Relaxed structures from a DFT study of SiH4 adsorbed on Si-terminated tetragonal MoSi2(112) precovered with 19.4 Mo per nm²

They can include metastable forms and reference structures, such as a clean host or a free molecule. Learned potentials proposed many of the starting structures, and made any amorphous part.

A slab (H4Mo48Si61), relaxed in rev-vdW-DF2 with the first 48 atoms held:
113
Lattice="12.8556 0 0 -3.222 9.6417 0 0 0 27.5" pbc="T T F"
Si 3.178 3.18 6
Si 9.606 3.18 6
Si -0.039 6.394 6
Si 6.389 6.394 6
Si 3.172 9.608 6
Si 9.6 9.608 6
Si 5.609 2.397 6.673
Si 12.036 2.397 6.673
Si 2.392 5.611 6.673
Si 8.82 5.611 6.673
Si -0.825 8.825 6.673
Si 5.603 8.825 6.673
Mo 1.581 1.583 7.321
Mo 8.009 1.583 7.321
Mo 4.793 4.797 7.321
Mo 11.22 4.797 7.321
Mo 1.576 8.011 7.321
Mo 8.004 8.011 7.321
Si 3.982 0.769 7.968
Si 10.41 0.769 7.968
Si 0.765 3.983 7.968
Si 7.193 3.983 7.968
Si 3.977 7.197 7.968
Si 10.404 7.197 7.968
Si 3.196 3.199 8.641
Si 9.624 3.199 8.641
Si -0.02 6.413 8.641
Si 6.407 6.413 8.641
Si 3.191 9.627 8.641
Si 9.619 9.627 8.641
Mo 5.597 2.385 9.289
Mo 12.024 2.385 9.289
Mo 2.38 5.599 9.289
Mo 8.808 5.599 9.289
Mo -0.836 8.813 9.289
Mo 5.591 8.813 9.289
Si 1.57 1.571 9.937
Si 7.997 1.571 9.937
Si 4.781 4.785 9.937
Si 11.209 4.785 9.937
Si 1.564 7.999 9.937
Si 7.992 7.999 9.937
Si 4 0.787 10.609
Si 10.428 0.787 10.609
Si 0.784 4.001 10.609
Si 7.212 4.001 10.609
Si 3.995 7.215 10.609
Si 10.423 7.215 10.609
Mo 3.183 3.187 11.272
Mo 9.615 3.192 11.284
Mo -0.041 6.393 11.285
Mo 6.397 6.401 11.269
Mo 3.171 9.617 11.271
Mo 9.621 9.616 11.275
Si 5.577 2.374 11.94
Si 12.036 2.391 11.885
Si 2.385 5.612 11.885
Si 8.795 5.592 11.948
Si 5.59 8.822 11.901
Si -0.85 8.789 11.95
Si 4.804 4.796 12.549
Si 8.016 8.029 12.546
Si 1.61 1.573 12.585
Si 7.992 1.6 12.576
Si 11.212 4.806 12.611
Si 1.568 8.011 12.561
Mo 3.989 0.768 13.227
Mo 10.44 0.792 13.15
Mo 0.815 4.019 13.201
Mo 7.212 4.003 13.25
Mo 4.012 7.238 13.195
Mo 10.406 7.207 13.271
Si 3.165 3.171 13.939
Si 9.593 3.212 13.916
Si 0.016 0.01 13.973
Si -0.086 6.345 14.034
Si 6.399 6.429 13.957
Si 3.143 9.628 13.957
Si -0.627 2.482 14.49
Si 2.488 5.66 14.491
Si 5.641 8.975 14.555
Si 5.517 2.405 14.682
Si 8.751 5.622 14.734
Si -0.803 8.784 14.708
Mo 4.794 4.855 15.12
Mo 1.664 7.961 15.136
Mo 7.985 8.146 15.101
Mo 1.631 1.578 15.235
Mo 7.895 1.649 15.175
Mo 11.16 4.736 15.259
Mo 10.427 1.451 15.83
Mo 0.873 4.271 15.959
Mo 4.234 7.259 15.973
Mo 4.105 0.653 16.131
Mo 7.089 4.071 16.132
Mo 10.408 7.202 16.111
Mo 3.696 3.075 16.59
Mo 6.77 6.647 16.642
Mo -0.036 6.909 16.662
Mo 3.47 9.562 16.731
Mo 12.624 0.005 16.851
Mo 2.638 5.651 17.025
Mo -0.397 2.46 17.088
Mo 6.013 9.221 17.196
Mo 9.214 5.287 17.262
Mo -1.161 9.354 17.297
Mo 9.182 2.877 17.413
Mo 6.118 2.174 17.494
Si 8.037 1.107 18.939
H 6.245 9.542 18.939
H 6.569 2.102 19.227
H 9.21 2.373 19.167
H 7.965 0.824 20.405

A slab (H4Mo48Si61), relaxed in rev-vdW-DF2 with the first 48 atoms held:
113
Lattice="12.8556 0 0 -3.222 9.6417 0 0 0 27.5" pbc="T T F"
Si 3.178 3.18 6
Si 9.606 3.18 6
Si -0.039 6.394 6
Si 6.389 6.394 6
Si 3.172 9.608 6
Si 9.6 9.608 6
Si 5.609 2.397 6.673
Si 12.036 2.397 6.673
Si 2.392 5.611 6.673
Si 8.82 5.611 6.673
Si -0.825 8.825 6.673
Si 5.603 8.825 6.673
Mo 1.581 1.583 7.321
Mo 8.009 1.583 7.321
Mo 4.793 4.797 7.321
Mo 11.22 4.797 7.321
Mo 1.576 8.011 7.321
Mo 8.004 8.011 7.321
Si 3.982 0.769 7.968
Si 10.41 0.769 7.968
Si 0.765 3.983 7.968
Si 7.193 3.983 7.968
Si 3.977 7.197 7.968
Si 10.404 7.197 7.968
Si 3.196 3.199 8.641
Si 9.624 3.199 8.641
Si -0.02 6.413 8.641
Si 6.407 6.413 8.641
Si 3.191 9.627 8.641
Si 9.619 9.627 8.641
Mo 5.597 2.385 9.289
Mo 12.024 2.385 9.289
Mo 2.38 5.599 9.289
Mo 8.808 5.599 9.289
Mo -0.836 8.813 9.289
Mo 5.591 8.813 9.289
Si 1.57 1.571 9.937
Si 7.997 1.571 9.937
Si 4.781 4.785 9.937
Si 11.209 4.785 9.937
Si 1.564 7.999 9.937
Si 7.992 7.999 9.937
Si 4 0.787 10.609
Si 10.428 0.787 10.609
Si 0.784 4.001 10.609
Si 7.212 4.001 10.609
Si 3.995 7.215 10.609
Si 10.423 7.215 10.609
Mo 3.183 3.183 11.273
Mo 9.613 3.19 11.28
Mo -0.025 6.406 11.3
Mo 6.39 6.402 11.259
Mo 3.184 9.602 11.282
Mo 9.607 9.626 11.269
Si 5.602 2.373 11.887
Si 12.015 2.391 11.937
Si 2.372 5.587 11.939
Si 8.802 5.609 11.911
Si -0.837 8.816 11.93
Si 5.584 8.799 11.912
Si 8.011 8.028 12.524
Si 1.575 1.606 12.592
Si 8.026 1.565 12.578
Si 4.802 4.776 12.564
Si 11.221 4.82 12.564
Si 1.595 8.024 12.591
Mo 4.014 0.791 13.21
Mo 10.427 0.802 13.223
Mo 0.778 4.025 13.245
Mo 7.224 3.997 13.162
Mo 3.997 7.182 13.237
Mo 10.412 7.248 13.226
Si 12.842 0.011 13.938
Si 3.183 3.19 13.947
Si 6.39 6.39 13.935
Si 3.209 9.565 13.95
Si 9.558 3.184 13.954
Si -0.02 6.436 14.007
Si 5.808 2.361 14.476
Si 8.796 5.71 14.579
Si 5.595 8.781 14.552
Si -0.808 8.875 14.622
Si 11.974 2.472 14.668
Si 2.457 5.603 14.701
Mo 11.147 4.912 15.128
Mo 8.005 8.113 15.08
Mo 8.061 1.44 15.24
Mo 1.488 1.662 15.227
Mo 4.979 4.673 15.153
Mo 1.622 8.071 15.239
Mo 3.964 1.368 15.932
Mo 7.582 3.931 15.969
Mo 10.5 0.74 16.056
Mo 0.771 4.097 16.091
Mo 4.279 6.984 16.087
Mo 10.296 7.287 16.151
Mo 7.181 6.283 16.613
Mo 0.147 0.021 16.734
Mo 10.138 3.132 16.688
Mo 3.128 3.959 16.717
Mo -0.178 6.51 16.805
Mo 3.094 9.554 16.753
Mo 5.856 2.419 17.041
Mo 5.469 8.816 17.093
Mo -0.382 8.964 17.062
Mo 2.154 6.323 17.332
Mo -0.415 2.267 17.448
Mo 9.453 5.404 17.521
H -0.547 2.526 19.238
Si 11.01 3.802 19.192
H 9.86 5.175 19.274
H -0.823 4.756 19.731
H 10.309 3.148 20.341

A slab (Mo48Si60), relaxed in rev-vdW-DF2 with the first 48 atoms held:
108
Lattice="12.8556 0 0 -3.222 9.6417 0 0 0 27.5" pbc="T T F"
Si 3.178 3.18 6
Si 9.606 3.18 6
Si -0.039 6.394 6
Si 6.389 6.394 6
Si 3.172 9.608 6
Si 9.6 9.608 6
Si 5.609 2.397 6.673
Si 12.036 2.397 6.673
Si 2.392 5.611 6.673
Si 8.82 5.611 6.673
Si -0.825 8.825 6.673
Si 5.603 8.825 6.673
Mo 1.581 1.583 7.321
Mo 8.009 1.583 7.321
Mo 4.793 4.797 7.321
Mo 11.22 4.797 7.321
Mo 1.576 8.011 7.321
Mo 8.004 8.011 7.321
Si 3.982 0.769 7.968
Si 10.41 0.769 7.968
Si 0.765 3.983 7.968
Si 7.193 3.983 7.968
Si 3.977 7.197 7.968
Si 10.404 7.197 7.968
Si 3.196 3.199 8.641
Si 9.624 3.199 8.641
Si -0.02 6.413 8.641
Si 6.407 6.413 8.641
Si 3.191 9.627 8.641
Si 9.619 9.627 8.641
Mo 5.597 2.385 9.289
Mo 12.024 2.385 9.289
Mo 2.38 5.599 9.289
Mo 8.808 5.599 9.289
Mo -0.836 8.813 9.289
Mo 5.591 8.813 9.289
Si 1.57 1.571 9.937
Si 7.997 1.571 9.937
Si 4.781 4.785 9.937
Si 11.209 4.785 9.937
Si 1.564 7.999 9.937
Si 7.992 7.999 9.937
Si 4 0.787 10.609
Si 10.428 0.787 10.609
Si 0.784 4.001 10.609
Si 7.212 4.001 10.609
Si 3.995 7.215 10.609
Si 10.423 7.215 10.609
Mo 3.19 3.175 11.279
Mo 9.613 3.197 11.274
Mo -0.033 6.397 11.276
Mo 6.394 6.402 11.271
Mo 3.174 9.616 11.258
Mo 9.614 9.62 11.296
Si 5.589 2.372 11.912
Si 12.027 2.387 11.93
Si 2.385 5.586 11.888
Si 8.798 5.604 11.936
Si -0.845 8.8 11.94
Si 5.586 8.82 11.903
Si 8.017 1.6 12.521
Si 1.601 1.596 12.59
Si 4.809 4.78 12.576
Si 11.218 4.821 12.594
Si 1.587 7.99 12.565
Si 8.004 8.027 12.562
Mo 4.003 0.755 13.237
Mo 10.418 0.815 13.226
Mo 0.8 4.005 13.211
Mo 7.211 4.019 13.229
Mo 4.01 7.212 13.164
Mo 10.414 7.233 13.247
Si 9.639 3.216 13.93
Si 3.167 9.609 13.932
Si 12.841 0.006 14.003
Si 3.211 3.137 13.953
Si -0.031 6.402 13.95
Si 6.35 6.389 13.954
Si 2.589 5.577 14.475
Si 5.563 8.931 14.541
Si -0.793 2.432 14.624
Si 5.604 2.352 14.554
Si 8.758 5.684 14.687
Si -0.75 8.818 14.701
Mo 8.011 1.692 15.074
Mo 7.914 8.133 15.116
Mo 1.633 1.634 15.235
Mo 4.842 4.647 15.241
Mo 11.14 4.868 15.225
Mo 1.771 7.888 15.159
Mo 0.744 4.577 15.938
Mo 4.4 7.154 15.968
Mo 4.301 0.554 16.089
Mo 7.263 3.968 16.073
Mo -2.446 7.34 16.092
Mo 10.294 0.835 16.168
Mo 6.955 6.362 16.649
Mo 4.04 9.485 16.634
Mo 9.769 3.227 16.728
Mo -0.084 7.176 16.719
Mo 12.682 0.07 16.828
Mo 3.091 3.122 16.761
Mo 2.654 5.64 17.026
Mo 5.462 2.399 17.098
Mo -0.409 2.529 17.067
Mo -1.055 9.541 17.332
Mo 9.304 5.46 17.375
Mo 6.288 8.648 17.534
